Relaxed crystal structures

CaGd2O4 (Pnma), relaxed in r2SCAN:
{"group": "Pnma", "cell": {"a": 9.758, "b": 3.44, "c": 11.807}, "sites": [["Ca", "4c", 0.2537, 0.25, 0.1467], ["Gd", "4c", 0.0984, 0.25, 0.3919], ["Gd", "4c", 0.0646, 0.25, 0.8828], ["O", "4c", 0.0661, 0.25, 0.5868], ["O", "4c", 0.2728, 0.25, 0.8055], ["O", "4c", 0.3519, 0.25, 0.511], ["O", "4c", 0.5181, 0.25, 0.2899]]}

RaGd2O4 (Pnma), relaxed in r2SCAN:
{"group": "Pnma", "cell": {"a": 10.679, "b": 3.541, "c": 12.354}, "sites": [["Ra", "4c", 0.2473, 0.25, 0.1484], ["Gd", "4c", 0.0747, 0.25, 0.3893], ["Gd", "4c", 0.0775, 0.25, 0.8906], ["O", "4c", 0.0684, 0.25, 0.5737], ["O", "4c", 0.2902, 0.25, 0.8434], ["O", "4c", 0.3863, 0.25, 0.5175], ["O", "4c", 0.4816, 0.25, 0.2827]]}
